Relaxed crystal structures

ZnIn2Se4 (P-42m), relaxed in r2SCAN+rVV10:
{"group": "P-42m", "cell": {"a": 5.757, "c": 5.661}, "sites": [["Zn", "1a", 0, 0, 0], ["In", "2f", 0.5, 0, 0.5], ["Se", "4n", 0.2632, 0.2632, 0.2155]]}
